Relaxed structures: amorphous SiO2/HfO2 with an oxide layer of 75% Yb and 25% La

Each slab has the added oxide between SiO2 below and HfO2 above. Learned potentials melted, quenched and relaxed it. DFT then relaxed only its middle, for up to 12 steps.

A slab (Hf24La2O108Si24Yb6), relaxed in r2SCAN:
164
Lattice="10.5 0 0 0 10.5 0 0 0 29" pbc="T T F"
O 9.89 1.242 5.248
O 2.17 0.05 5.289
O 4.675 0.869 5.314
O 7.197 1.579 5.491
O 4.207 8.718 5.651
O 5.341 3.475 5.769
Si 0.76 0.581 5.942
Si 3.661 10.243 5.919
Si 5.706 1.906 6.034
O 4.379 6.017 6.028
O 2.787 3.875 6.131
Si 8.631 1.666 6.242
Si 4.265 4.461 6.483
Si 4.683 7.5 6.641
O 0.191 9.733 6.648
O 8.65 3.185 6.831
O 0.354 4.46 6.799
O 1.183 1.843 6.867
O 6.298 7.531 6.903
Si 1.56 3.396 7.078
O 8.454 5.859 7.206
Si 9.352 4.511 7.434
O 8.646 0.603 7.484
O 3.704 10.429 7.544
O 5.608 1.663 7.651
Si 7.62 7.162 7.79
O 8.622 8.437 7.787
Si 9.533 9.768 7.791
O 3.813 7.754 7.997
O 4.452 4.374 8.108
Si 4.726 0.668 8.574
O 2.054 3.38 8.623
O 9.582 4.357 9.031
O 1.326 8.034 9.017
O 6.801 6.607 9.074
Si 3.265 4.386 9.199
Si 2.778 7.474 9.175
O 9.9 9.898 9.354
O 2.647 5.868 9.452
O 5.543 10.021 9.47
O 3.906 1.589 9.612
O 1.352 1.001 9.917
O 9.566 6.65 10.237
Si 9.212 5.11 10.432
O 4.12 4.081 10.52
Si 0.119 0.183 10.562
Si 2.703 1.394 10.672
Si 6.786 6.572 10.679
O 3.143 8.086 10.757
O 7.129 8.186 10.922
Si 6.276 9.565 10.863
O 7.682 5.259 11.029
Yb 0.633 7.658 10.97
O 9.55 1.226 11.227
O 6.986 0.411 11.424
O 5.374 6.21 11.468
O 3.235 0.206 11.624
O 9.986 4.315 11.636
O 0.643 9.617 11.639
O 2.394 2.607 11.675
Si 4.72 4.742 11.866
Si 3.539 9.173 11.917
O 5.19 9.172 12.056
Si 8.371 0.796 12.243
O 5.712 3.749 12.601
O 0.769 6.271 12.759
O 3.384 4.774 12.879
O 8.788 9.909 12.957
Si 2.656 3.302 13.123
Si 0.064 4.837 13.05
O 7.982 1.922 13.313
O 3.151 8.852 13.442
O 1.123 3.667 13.626
Yb 5.823 2.04 13.699
O 3.506 2.283 14.062
O 7.457 7.579 14.12
O 9.54 4.826 14.336
Yb 5.5 8.487 14.305
La 1.943 7.169 14.661
Hf 8.695 9.121 14.714
O 5.285 0.167 14.895
O 4.373 6.96 15.035
O 10.017 7.796 15.133
La 9.823 2.478 15.294
Yb 3.008 0.392 15.454
Yb 8.368 6.252 15.499
O 8.673 0.485 15.592
O 6.49 2.418 15.718
O 1.27 1.578 16.008
O 2.268 5.239 15.994
O 7.004 9.045 16.024
O 6.711 4.986 16.113
O 2.214 8.959 16.208
Hf 6.825 0.511 16.505
Yb 4.469 5.642 16.57
Si 6.633 3.576 16.896
O 3.248 0.776 17.49
O 8.234 7.152 17.514
O 0.015 3.479 17.558
O 5.177 3.625 17.619
Hf 1.366 5.091 17.736
O 0.321 6.857 17.732
O 7.884 3.001 17.754
O 5.454 7.077 17.825
O 5.514 10.154 17.776
Hf 1.514 8.518 18.01
O 0.548 10.307 18.047
Hf 1.51 1.717 18.106
O 8.009 10.474 18.125
O 2.863 6.417 18.207
Hf 6.858 8.537 18.177
O 2.533 3.592 18.359
O 3.037 8.812 19.23
Hf 4.183 0.039 19.262
Hf 9.281 3.586 19.274
Hf 9.307 6.816 19.255
Hf 4.205 3.228 19.41
O 8.195 5.174 19.45
Hf 4.279 7.051 19.428
Hf 9.499 10.189 19.371
O 2.796 1.53 19.729
O 10.327 1.678 19.664
O 0.239 5.06 19.71
O 8.219 8.499 19.677
O 5.415 1.653 19.812
O 0.22 8.515 19.789
O 4.912 5.121 19.858
O 5.506 8.676 19.866
O 4.215 3.371 21.465
O 9.466 3.365 21.461
O 4.208 6.88 21.469
O 9.46 6.875 21.462
O 4.206 10.378 21.466
O 9.456 10.375 21.459
O 1.493 3.372 21.653
O 6.743 3.373 21.653
O 1.486 6.874 21.66
O 6.735 6.876 21.663
O 1.484 10.376 21.66
O 6.734 10.374 21.661
Hf 0.371 1.624 21.945
Hf 5.621 1.625 21.948
Hf 0.377 5.12 21.944
Hf 5.626 5.122 21.949
Hf 0.371 8.625 21.946
Hf 5.619 8.626 21.954
Hf 2.959 3.373 23.047
Hf 8.21 3.37 23.044
Hf 8.21 6.873 23.046
Hf 2.955 10.376 23.05
Hf 8.207 10.373 23.046
Hf 2.957 6.875 23.051
O 4.25 1.625 23.422
O 9.5 1.619 23.419
O 4.253 5.124 23.418
O 9.504 5.119 23.412
O 4.248 8.63 23.426
O 9.5 8.625 23.416
O 1.807 1.628 23.475
O 7.059 1.626 23.474
O 1.813 5.122 23.473
O 7.065 5.121 23.474
O 1.808 8.625 23.473
O 7.06 8.624 23.476

A slab (Hf24La2O108Si24Yb6), relaxed in r2SCAN:
164
Lattice="10.5 0 0 0 10.5 0 0 0 29" pbc="T T F"
O 2.688 8.373 5.221
O 8.114 7.74 5.318
O 5.634 8.903 5.26
O 0.233 7.231 5.542
O 8.917 5.226 5.553
O 9.83 2.774 5.765
O 2.514 5.866 5.89
Si 4.132 8.754 5.922
O 1.936 1.716 6.041
O 7.098 3.295 5.969
Si 9.237 6.753 5.981
Si 1.753 7.309 6.068
Si 7.04 8.724 6.064
O 4.581 2.198 6.23
O 4.945 4.82 6.211
Si 8.638 3.799 6.266
O 7.721 10.191 6.284
O 3.812 10.216 6.53
O 10.269 0.332 6.637
Si 0.407 1.832 6.592
Si 5.612 3.394 6.634
Si 3.354 1.25 6.742
Si 3.883 5.871 6.786
O 4.424 7.41 6.81
Si 8.854 0.055 7.396
O 9.16 6.843 7.603
O 6.888 8.104 7.586
O 1.863 7.658 7.687
O 8.757 3.938 7.893
O 0.353 2.418 8.131
O 8.46 1.379 8.246
O 5.71 3.415 8.239
O 3.043 1.366 8.31
O 3.432 5.638 8.341
O 9.001 9.326 8.441
Si 8.254 7.881 8.458
Si 9.342 2.672 8.724
Si 2.546 6.866 8.966
Si 5.569 3.735 9.843
O 1.378 6.113 9.816
Si 3.244 1.637 9.878
O 3.621 7.572 9.918
O 8.049 7.379 9.972
O 4.276 2.816 10.249
O 5.257 5.292 10.207
O 9.568 3.012 10.264
O 3.735 0.191 10.463
O 1.837 2.193 10.58
O 6.836 3.227 10.695
Yb 0.618 4.548 10.844
Si 4.567 6.617 10.894
O 5.748 7.663 11.234
La 8.158 1.466 11.532
Si 7.343 7.459 11.479
O 0.315 0.663 11.965
Si 3.846 10.333 12.057
Si 1.549 1.813 12.211
O 3.687 6.183 12.165
O 7.526 6.075 12.316
O 7.801 8.791 12.267
O 3.087 1.297 12.569
O 3.087 9.04 12.559
O 5.338 0.078 12.684
O 1.296 3.401 12.66
O 0.79 5.801 12.808
O 9.393 3.969 12.88
O 7.044 2.281 13.185
Hf 7.316 4.309 13.296
Yb 2.453 7.229 13.374
Si 10.484 0.092 13.514
Si 0.275 4.453 13.589
O 8.92 0.343 13.784
Yb 4.992 1.936 13.895
O 1.015 1.391 14.017
Yb 6.972 9.618 14.032
O 5.466 4.066 14.131
O 0.502 9.213 14.131
O 3.329 0.501 14.897
O 3.125 2.945 15.023
O 8.101 4.428 15.096
Si 2.2 1.622 15.164
O 0.442 4.598 15.195
O 5.356 8.452 15.193
O 3.253 6.148 15.3
O 5.906 0.673 15.447
O 7.963 8.608 15.7
Yb 4.45 4.404 15.957
O 2.62 8.581 16.088
Hf 4.284 9.884 16.173
La 10.175 9.001 16.385
O 1.356 1.384 16.492
Si 7.407 4.406 16.545
O 6.368 5.685 16.452
Si 3.029 7.11 16.579
Hf 6.526 7.731 16.72
O 6.414 3.161 16.893
Hf 0.115 5.179 17.099
O 9.438 6.809 17.192
Yb 6.913 1.036 17.367
O 1.75 6.517 17.436
O 8.857 0.106 17.601
O 8.708 4.271 17.587
O 4.32 7.139 17.597
O 5.782 9.644 17.606
O 3.434 0.297 17.825
O 3.621 3.401 17.851
Hf 2.065 1.92 18.273
O 0.612 3.51 18.251
O 6.966 7.159 18.587
O 0.104 8.52 18.919
O 5.769 1.486 19.17
O 0.768 0.903 19.281
O 0.101 5.744 19.28
Hf 8.873 7.079 19.259
Hf 4.771 3.242 19.46
Hf 9.473 3.684 19.5
O 5.63 4.981 19.549
Hf 1.621 7.133 19.492
Hf 4.575 10.299 19.478
Hf 9.587 10.467 19.465
Hf 5.003 6.861 19.591
O 8.609 1.88 19.826
O 3.029 5.752 19.921
O 2.891 8.667 19.913
O 3.249 1.85 19.995
O 8.308 5.232 20.031
O 5.515 8.732 20.039
O 8.378 8.882 20.033
O 4.316 0.06 21.585
O 9.565 0.061 21.584
O 4.311 3.569 21.582
O 9.563 3.562 21.585
O 4.318 7.062 21.583
O 9.566 7.064 21.582
O 1.79 0.063 21.78
O 7.04 0.062 21.776
O 1.786 3.562 21.78
O 7.037 3.563 21.779
O 1.792 7.065 21.774
O 7.041 7.064 21.782
Hf 2.902 1.813 22.069
Hf 8.154 1.813 22.069
Hf 2.905 5.314 22.067
Hf 8.153 5.313 22.068
Hf 2.909 8.814 22.068
Hf 8.158 8.813 22.069
Hf 0.321 0.061 23.168
Hf 5.574 0.061 23.166
Hf 0.317 3.562 23.168
Hf 5.566 3.563 23.166
Hf 0.323 7.063 23.164
Hf 5.571 7.063 23.168
O 4.277 1.819 23.537
O 9.525 1.814 23.541
O 4.274 5.316 23.543
O 9.526 5.316 23.539
O 4.282 8.812 23.542
O 9.532 8.814 23.542
O 1.466 1.812 23.596
O 6.716 1.811 23.591
O 1.467 5.313 23.59
O 6.715 5.312 23.593
O 1.473 8.811 23.591
O 6.723 8.814 23.594

A slab (Hf24La2O108Si24Yb6), relaxed in r2SCAN:
164
Lattice="10.5 0 0 0 10.5 0 0 0 29" pbc="T T F"
O 8.064 9.692 5.151
O 6.904 7.275 5.392
O 8.141 2.042 5.592
O 1.685 6.778 5.662
O 9.667 7.594 5.666
O 1.143 9.414 5.655
O 4.306 6.373 5.788
Si 8.178 8.204 5.856
O 1.596 1.596 5.969
O 2.412 4.269 6.029
Si 8.206 0.493 6.145
Si 0.683 7.931 6.189
O 10.346 3.455 6.344
Si 2.838 5.842 6.315
Si 5.647 7.048 6.444
Si 0.858 0.258 6.537
Si 1.409 3.101 6.602
O 9.749 0.4 6.66
Si 8.802 3.103 6.668
O 8.108 4.556 6.843
O 6.993 0.261 7.24
O 5.395 8.51 7.173
O 7.948 8.412 7.476
O 6.148 6.028 7.592
O 0.767 7.976 7.82
O 2.857 6.079 7.909
Si 6.639 9.309 7.909
O 8.52 2.298 8.065
O 1.36 10.481 8.06
O 1.627 2.932 8.189
Si 7.375 5.182 8.161
Si 0.899 9.18 8.911
Si 7.346 2.402 9.143
O 6.852 3.969 9.094
O 8.323 6.101 9.066
O 5.791 1.71 9.436
Si 2.695 6.829 9.426
O 2.285 8.443 9.549
O 6.433 9.569 9.471
Si 1.833 2.919 9.789
O 3.179 3.773 9.968
O 10.25 9.553 9.964
O 1.423 6.138 10.168
O 4.137 6.622 10.211
Si 6.537 0.447 10.298
O 7.925 1.355 10.255
O 2.079 1.449 10.507
O 0.559 3.69 10.46
Si 8.243 6.449 10.668
Yb 4.76 3.207 10.955
O 8.521 7.991 11.014
Si 0.556 5.182 11.142
O 6.686 6.16 11.083
O 9.476 5.607 11.282
Si 9.584 9.142 11.415
Si 5.101 6.339 11.535
O 6.064 0.183 11.78
Si 2.413 1.265 12.14
O 4.674 4.887 12.194
O 8.706 10.279 12.17
O 3.893 1.958 12.346
O 0.286 8.656 12.356
O 1.2 5.127 12.627
O 4.808 7.356 12.726
O 2.467 10.213 12.724
Si 7.293 0.157 12.945
O 1.276 2.032 12.903
O 7.31 1.73 13.367
O 9.068 3.442 13.521
Si 1.401 9.113 13.477
O 2.439 7.918 13.76
O 6.842 9.372 13.796
Hf 0.499 3.578 13.857
Yb 3.253 5.945 13.978
Yb 4.552 9.082 14.035
Si 8.517 2.233 14.552
La 4.812 2.896 14.645
O 2.691 3.967 14.638
O 0.58 9.662 14.757
O 5.008 0.557 14.875
O 10.137 1.898 15.034
O 5.33 5.206 15.09
O 8.066 0.713 15.352
O 0.198 4.558 15.532
O 5.633 7.787 15.604
O 2.483 0.995 15.717
O 7.851 3.073 15.868
La 7.828 8.954 15.865
Si 6.107 6.262 16.012
O 3.536 9.09 15.961
O 7.724 6.266 16.121
Hf 0.692 0.62 16.203
O 2.993 6.298 16.162
Hf 4.135 0.437 16.628
Yb 1.974 4.398 16.672
Yb 9.104 4.737 16.912
O 4.273 2.474 16.95
Hf 7.853 1.46 17.294
O 0.984 2.465 17.346
Hf 3.809 7.663 17.27
O 9.306 10.356 17.268
O 6.343 10.459 17.316
O 5.532 6.38 17.627
O 0.364 5.806 17.691
O 1.115 9.951 18.005
O 6.521 2.683 18.309
O 9.094 2.827 18.376
O 4.083 9.732 18.418
O 2.486 4.249 18.873
O 8.077 5.226 18.918
O 2.613 7.59 18.873
O 7.789 8.349 18.874
Yb 4.366 2.898 19.053
Hf 9.542 9.756 19.152
O 7.948 0.52 19.343
Hf 0.961 2.73 19.266
Hf 6.194 9.917 19.313
O 2.662 1.432 19.387
Hf 1.161 6.257 19.357
Hf 6.666 6.551 19.364
Hf 2.348 9.978 19.472
Hf 7.633 3.421 19.66
O 0.099 0.898 19.939
O 5.696 4.591 19.93
O 0.09 8.062 19.885
O 5.429 8.066 19.942
O 5.29 1.063 19.989
O 0.138 4.499 19.999
O 1.45 2.815 21.525
O 6.705 2.812 21.534
O 1.454 6.311 21.525
O 6.705 6.305 21.53
O 1.45 9.808 21.525
O 6.699 9.815 21.532
O 4.175 2.811 21.719
O 9.426 2.815 21.73
O 4.178 6.311 21.727
O 9.426 6.315 21.722
O 4.174 9.814 21.727
O 9.419 9.811 21.717
Hf 0.035 1.061 22.005
Hf 5.29 1.063 22.017
Hf 0.041 4.565 22.011
Hf 5.292 4.56 22.013
Hf 0.039 8.065 22.007
Hf 5.288 8.062 22.013
Hf 2.702 2.811 23.109
Hf 7.953 2.812 23.12
Hf 2.702 6.31 23.113
Hf 7.955 6.311 23.115
Hf 2.699 9.811 23.112
Hf 7.953 9.811 23.114
O 1.403 1.061 23.478
O 3.844 1.066 23.538
O 6.656 1.065 23.493
O 9.098 1.057 23.533
O 1.404 4.566 23.488
O 3.846 4.557 23.532
O 6.656 4.561 23.491
O 9.1 4.566 23.538
O 1.407 8.063 23.482
O 3.848 8.061 23.538
O 6.659 8.061 23.484
O 9.101 8.064 23.535

A slab (Hf24La2O108Si24Yb6), relaxed in r2SCAN:
164
Lattice="10.5 0 0 0 10.5 0 0 0 29" pbc="T T F"
O 3.106 8.949 5.17
O 0.48 10.253 5.199
O 5.95 8.423 5.322
O 4.925 0.256 5.651
Si 4.584 9.181 5.848
O 8.492 9.428 5.758
O 8.967 1.576 5.9
Si 1.683 9.349 5.893
O 7.892 6.78 5.996
Si 9.61 0.079 6.078
Si 7.364 8.308 6.166
O 0.907 7.991 6.287
O 6.48 2.259 6.414
O 8.209 4.13 6.59
O 10.202 5.732 6.709
Si 8.014 2.541 6.822
Si 5.309 1.259 6.855
Si 8.597 5.654 6.94
O 3.987 2.076 7.223
O 2.145 10.183 7.205
Si 0.682 6.831 7.365
O 4.511 8.769 7.442
O 10.131 0.107 7.635
O 2.105 6.207 7.737
O 7.072 8.589 7.749
O 5.833 0.377 8.118
Si 1.116 0.447 8.198
O 1.533 2.036 8.183
O 8.243 2.182 8.394
Si 3.064 2.583 8.422
Si 5.747 9.278 8.388
O 3.358 4.165 8.489
O 8.265 6.064 8.49
O 0.012 7.313 8.77
Si 2.675 5.5 9.056
O 3.661 6.659 9.559
Si 9.179 6.875 9.583
O 1.319 10.262 9.692
O 3.552 2.047 9.869
Si 7.921 2.494 9.983
O 6.534 3.438 10.016
O 8.324 8.213 10.048
O 5.852 9.191 10.024
O 1.619 4.956 10.121
O 6.139 6.653 10.245
Yb 5.136 0.87 10.65
Si 6.894 7.997 10.727
O 7.503 1.131 10.77
Si 4.61 6.525 10.829
O 9.399 6.071 10.923
O 9.059 3.123 10.991
O 4.491 4.915 11.247
Si 1.68 10.151 11.312
Si 5.89 4.062 11.396
O 3.275 10.49 11.552
La 2.067 3.614 11.732
O 4.309 7.603 11.916
O 0.734 0.769 12.025
O 5.233 2.693 12.089
O 1.627 8.617 12.108
O 6.919 4.801 12.329
O 7.007 7.926 12.322
Yb 9.153 1.338 12.51
Yb 8.973 4.877 12.472
O 1.249 5.721 12.64
O 5.691 0.329 12.68
Si 1.469 7.245 13.099
Si 5.961 1.796 13.287
La 4.118 9.282 13.447
O 7.454 2.184 13.622
O 10.169 3.339 13.617
Si 6.839 7.388 13.856
O 8.889 10.237 13.864
O 2.821 7.192 14.131
O 0.243 7.659 14.075
O 2.194 3.388 14.162
O 5.426 6.66 14.218
O 8.166 6.587 14.339
O 5.027 2.019 14.611
O 6.609 8.884 14.552
Si 0.722 3.771 14.78
Si 7.922 9.788 15.019
Si 4.054 6.719 15.137
O 3.537 10.443 15.505
Yb 2.924 1.937 15.637
O 0.256 5.162 15.579
Hf 9.796 7.161 15.648
O 7.357 0.508 15.975
O 7.256 3.856 15.996
O 3.857 5.39 15.983
O 4.248 8.018 16.08
Hf 6.215 2.205 16.229
O 0.902 2.917 16.228
O 8.487 8.722 16.161
O 4.311 2.944 16.816
O 0.5 8.171 16.852
Hf 4.017 9.566 17.284
O 9.302 5.981 17.578
O 2.346 0.52 17.727
O 5.515 0.639 17.67
Hf 0.418 4.345 17.672
Hf 7.626 4.612 17.718
Hf 4.141 4.655 17.826
O 5.889 5.744 17.882
Yb 7.473 9.809 17.943
O 9.559 0.045 18
O 2.223 5.343 18.034
O 9.181 3.465 18.222
Hf 0.806 9.58 18.165
O 6.53 3.03 18.306
O 5.541 8.645 18.377
O 2.727 8.499 18.467
O 1.008 2.908 18.947
O 7.84 8.13 19.247
Yb 9.54 1.674 19.327
Hf 2.441 1.664 19.442
Hf 5.622 1.66 19.436
O 3.985 3.033 19.355
Hf 2.168 6.851 19.414
Hf 6.019 7.057 19.398
Hf 9.364 6.9 19.458
O 0.441 8.145 19.563
O 7.473 0.674 19.767
O 4.1 6.058 19.765
O 0.776 0.421 19.933
O 4.073 0.42 19.94
O 0.483 5.603 19.855
O 7.644 5.638 19.851
O 2.336 1.637 21.523
O 5.837 1.637 21.526
O 9.337 1.638 21.526
O 2.338 6.889 21.532
O 5.837 6.885 21.529
O 9.341 6.889 21.529
O 2.341 4.362 21.721
O 5.84 4.358 21.723
O 9.341 4.362 21.726
O 2.34 9.61 21.724
O 5.841 9.608 21.721
O 9.339 9.61 21.723
Hf 0.589 0.225 22.007
Hf 4.091 0.223 22.006
Hf 7.591 0.225 22.009
Hf 0.59 5.477 22.014
Hf 4.091 5.476 22.011
Hf 7.59 5.474 22.011
Hf 2.34 2.887 23.108
Hf 5.839 2.886 23.112
Hf 9.34 2.887 23.112
Hf 2.339 8.139 23.116
Hf 5.839 8.138 23.113
Hf 9.339 8.138 23.113
O 0.589 1.592 23.479
O 4.089 1.591 23.477
O 7.59 1.591 23.483
O 0.592 4.032 23.536
O 4.09 4.033 23.536
O 7.588 4.032 23.538
O 0.589 6.843 23.487
O 4.091 6.842 23.485
O 7.59 6.842 23.482
O 0.589 9.286 23.536
O 4.091 9.284 23.537
O 7.588 9.283 23.537

A slab (Hf24La2O108Si24Yb6), relaxed in r2SCAN:
164
Lattice="10.5 0 0 0 10.5 0 0 0 29" pbc="T T F"
O 5.563 3.87 5.112
O 8.309 4.967 5.126
O 2.836 3.386 5.346
O 0.028 6.51 5.386
O 0.514 9.245 5.501
O 0.252 3.848 5.609
O 1.137 1.319 5.804
Si 7.028 4.199 5.814
Si 9.777 5.136 5.848
O 6.629 0.207 6.006
O 9.182 0.542 6.025
O 7.637 2.713 6.022
Si 4.324 3.213 5.988
O 4.456 1.588 6.117
Si 1.472 2.885 6.083
Si 0.607 7.782 6.216
O 4.326 9.26 6.165
Si 0.201 0.11 6.337
Si 7.81 1.194 6.522
O 2.194 7.564 6.534
Si 5.103 0.162 6.558
O 6.644 5.121 7.109
Si 3.623 8.075 7.105
O 4.559 6.758 7.318
O 4.365 4.037 7.411
O 9.522 5.233 7.435
O 10.154 7.907 7.539
O 1.792 2.909 7.674
Si 5.218 5.362 7.877
O 0.399 10.289 7.958
O 7.838 1.337 8.124
O 5.194 0.178 8.166
O 3.38 8.829 8.53
O 1.642 5.523 8.712
Si 10.381 8.952 8.771
Si 1.389 3.876 8.918
Si 9.325 4.97 9.011
O 10.299 3.682 9.225
Si 4.414 9.827 9.324
O 9.005 9.56 9.421
Si 8.228 0.495 9.486
O 5.373 5.283 9.483
O 7.876 4.794 9.601
O 0.951 8.194 9.74
O 9.935 6.194 9.897
Si 1.015 6.56 9.861
O 5.332 8.819 10.215
O 3.647 0.363 10.294
O 2.076 3.538 10.357
Si 6.504 4.579 10.441
O 6.918 0.424 10.499
O 8.935 1.619 10.506
O 6.405 2.943 10.471
Si 7.366 1.861 11.187
O 1.763 6.081 11.223
Si 1.924 4.509 11.671
Si 5.152 8.498 11.802
Si 3.54 0.51 11.921
O 6.493 5.056 11.965
O 4.229 7.253 12.104
O 2.01 0.682 12.346
O 4.364 1.83 12.478
O 3.317 4.221 12.476
O 6.619 8.191 12.501
O 4.467 9.8 12.514
O 0.664 4.222 12.633
O 7.693 2.167 12.713
La 10.484 1.601 12.775
O 9.741 10.094 13.436
Si 3.857 2.97 13.476
Yb 4.299 5.92 13.613
O 8.887 7.151 13.64
Yb 7.148 3.943 13.755
Si 7.285 7.443 13.755
Hf 0.191 5.774 14.116
O 4.983 3.847 14.252
O 9.122 4.434 14.314
O 2.226 5.922 14.274
O 6.497 6.159 14.387
O 2.689 2.594 14.54
Hf 9.417 8.891 14.813
O 0.473 7.71 15.091
O 7.272 8.523 15.053
O 10.347 1.761 15.206
O 5.035 1.357 15.51
O 3.399 9.709 15.473
O 7.479 3.095 15.792
O 0.497 4.878 15.801
O 4.154 6.484 15.808
Yb 2.484 7.915 15.946
Yb 5.475 9.877 16.046
Yb 2.593 4.492 16.07
Hf 3.019 1.32 16.23
Hf 9.461 3.575 16.181
O 9.45 10.015 16.5
Si 10.381 0.885 16.566
Yb 6.134 6.465 16.56
Hf 5.889 2.562 16.898
O 3.886 2.996 16.99
O 1.319 0.232 17.06
O 1.48 2.801 17.075
O 5.79 4.633 17.43
O 8.848 4.903 17.483
O 5.571 8.293 17.496
O 6.574 0.633 17.642
O 9.559 1.833 17.629
O 4.012 0.227 17.724
O 2.125 5.221 18.047
O 2.184 8.153 18.109
La 8.791 0.06 19.007
O 5.579 2.509 19
Hf 1.895 3.307 18.985
Hf 2.109 10.106 19.006
O 6.993 6.543 19.055
Hf 5.253 0.588 19.253
O 2.557 1.49 19.298
Hf 5.467 4.638 19.376
Hf 8.998 5.402 19.357
O 4.173 6.504 19.404
Hf 1.963 6.603 19.375
O 10.491 6.719 19.435
Hf 5.572 7.868 19.408
O 0.151 4.013 19.824
O 6.811 9.564 19.825
O 0.3 9.711 19.763
O 3.593 4.019 19.927
O 3.908 9.418 19.885
O 7.349 4.186 19.962
O 1.939 0.264 21.493
O 5.444 0.261 21.492
O 8.942 0.265 21.493
O 1.948 5.514 21.506
O 5.446 5.513 21.506
O 8.949 5.519 21.512
O 1.943 2.987 21.697
O 5.446 2.986 21.695
O 8.945 2.991 21.701
O 1.947 8.234 21.69
O 5.445 8.232 21.691
O 8.946 8.237 21.698
Hf 0.196 4.105 21.994
Hf 3.695 4.102 21.986
Hf 7.195 4.105 21.991
Hf 0.197 9.352 21.974
Hf 3.696 9.351 21.972
Hf 7.194 9.35 21.976
Hf 1.942 1.512 23.081
Hf 5.443 1.512 23.079
Hf 8.942 1.512 23.082
Hf 1.949 6.768 23.088
Hf 5.446 6.766 23.089
Hf 8.948 6.769 23.095
O 0.19 0.217 23.45
O 3.693 0.219 23.444
O 7.192 0.218 23.449
O 0.193 2.659 23.515
O 3.693 2.66 23.51
O 7.192 2.659 23.514
O 0.203 5.472 23.469
O 3.699 5.471 23.461
O 7.196 5.471 23.466
O 0.2 7.915 23.508
O 3.697 7.916 23.509
O 7.194 7.914 23.51

A slab (Hf24La2O108Si24Yb6), relaxed in r2SCAN:
164
Lattice="10.5 0 0 0 10.5 0 0 0 29" pbc="T T F"
O 8.124 0.929 5.17
O 7.974 6.078 5.314
O 0.269 1.223 5.442
O 9.106 3.44 5.37
O 7.489 8.835 5.387
O 5.513 0.102 5.483
Si 9.298 1.867 5.808
Si 7.098 10.354 5.832
O 2.879 0.58 5.982
O 4.642 2.486 6.075
Si 8.251 4.642 6.093
O 5.643 7.14 6.107
Si 7.268 7.373 6.067
O 1.047 9.253 6.247
O 6.774 4.021 6.292
O 4.247 4.987 6.329
Si 1.318 0.357 6.362
Si 4.408 0.924 6.367
O 2.831 7.26 6.426
Si 4.265 6.544 6.749
Si 5.257 3.793 6.761
Si 1.547 7.996 7.153
O 7.22 0.104 7.444
O 9.171 1.807 7.428
O 0.276 7.023 7.435
O 9.016 5.047 7.482
O 8.074 7.434 7.501
O 1.049 0.831 7.899
O 4.71 0.629 7.957
Si 9.333 6.546 8.056
O 5.75 8.758 8.26
O 5.366 3.629 8.374
O 4.401 6.579 8.371
Si 6.03 10.327 8.497
Si 10.263 1.562 8.581
O 2.059 8.61 8.56
O 2.837 3.448 8.934
O 0.196 2.939 9.298
Si 4.954 7.772 9.339
Si 4.328 3.563 9.587
O 9.576 6.586 9.658
O 9.717 0.622 9.78
Si 1.555 3.573 9.946
O 6.324 0.09 10.079
O 3.898 8.739 10.145
Si 2.289 8.764 10.111
O 1.146 5.082 10.191
O 4.963 2.461 10.633
O 5.689 7.12 10.63
O 1.622 10.133 10.647
Si 0.361 6.403 10.678
O 1.531 7.496 10.704
O 4.312 4.712 10.777
Si 0.057 10.387 11.013
O 1.913 2.771 11.313
O 9.774 9.119 11.492
Si 6.219 0.007 11.741
La 8.509 2.638 11.767
Si 5.103 3.649 11.805
O 6.691 4.075 11.936
O 0.058 1.066 12.15
O 10.321 6.268 12.178
Si 5.537 7.555 12.214
O 6.512 8.901 12.189
O 7.642 0.588 12.338
O 4.977 0.529 12.545
Si 1.043 2.328 12.623
O 4.126 8.085 12.78
O 10.403 3.432 12.908
Yb 8.514 8.989 13.113
O 6.199 6.488 13.214
O 4.594 3.387 13.277
O 1.621 7.921 13.354
Si 0.463 6.814 13.615
O 1.843 1.874 13.906
O 8.004 3.023 14.007
Hf 6.87 4.72 14.016
Si 3.038 8.399 13.983
O 9.738 7.677 14.226
Yb 4.06 1.424 14.272
O 0.899 5.587 14.529
O 2.947 9.91 14.551
Yb 9.986 4.118 15.008
O 8.379 5.49 14.985
O 8.431 9.771 14.975
O 3.397 7.31 15.149
Yb 7.808 1.185 15.327
O 5.759 1.576 15.522
O 5.665 4.462 15.527
Yb 1.166 0.847 15.843
O 9.725 2.073 15.896
Hf 4.508 5.985 16.054
O 2.89 1.901 16.259
O 6.117 7.092 16.349
La 8.891 7.612 16.414
Yb 5.798 2.901 17.172
O 0.06 4.349 17.314
O 0.573 7.072 17.376
O 1.014 9.776 17.39
O 3.939 4.371 17.464
O 7.592 1.413 17.598
O 7.64 4.023 17.615
O 3.91 6.898 17.746
O 7.458 9.086 17.683
O 4.004 9.351 17.688
O 0.746 1.851 17.852
Hf 9.304 2.752 17.937
Hf 2.181 8.087 17.959
Hf 5.682 8.189 17.973
Hf 2.638 2.671 18.098
O 4.505 1.793 18.45
O 8.91 6.491 18.679
Hf 0.249 5.629 18.847
Hf 7.812 10.454 19.125
Hf 0.577 0.23 19.194
Hf 7.465 5.224 19.23
Hf 3.946 5.439 19.248
O 5.919 6.644 19.218
Hf 3.96 0.1 19.256
O 2.099 6.562 19.328
O 9.345 1.333 19.396
O 2.331 1.254 19.552
O 2.405 4.053 19.604
O 5.696 4.126 19.634
O 9.299 4.089 19.642
O 2.24 9.251 19.648
O 9.413 9.365 19.621
O 5.827 9.63 19.618
O 0.549 5.241 21.301
O 4.046 5.25 21.299
O 7.545 5.251 21.301
O 0.545 10.491 21.297
O 4.045 10.498 21.294
O 7.545 10.499 21.296
O 0.547 2.715 21.491
O 4.046 2.724 21.494
O 7.549 2.725 21.489
O 0.546 7.965 21.482
O 4.047 7.972 21.496
O 7.545 7.972 21.494
Hf 2.296 3.837 21.784
Hf 5.797 3.841 21.779
Hf 9.3 3.839 21.783
Hf 2.295 9.086 21.775
Hf 5.795 9.089 21.781
Hf 9.297 9.088 21.777
Hf 0.545 1.248 22.882
Hf 4.045 1.251 22.88
Hf 7.546 1.255 22.878
Hf 0.546 6.503 22.881
Hf 4.045 6.501 22.885
Hf 7.545 6.504 22.886
O 2.295 10.456 23.247
O 9.295 10.458 23.249
O 2.294 2.397 23.312
O 5.798 2.401 23.304
O 9.296 2.4 23.309
O 2.299 5.208 23.255
O 5.794 5.21 23.253
O 9.296 5.21 23.254
O 2.291 7.65 23.307
O 5.796 7.652 23.313
O 9.3 7.652 23.305
O 5.793 10.461 23.251
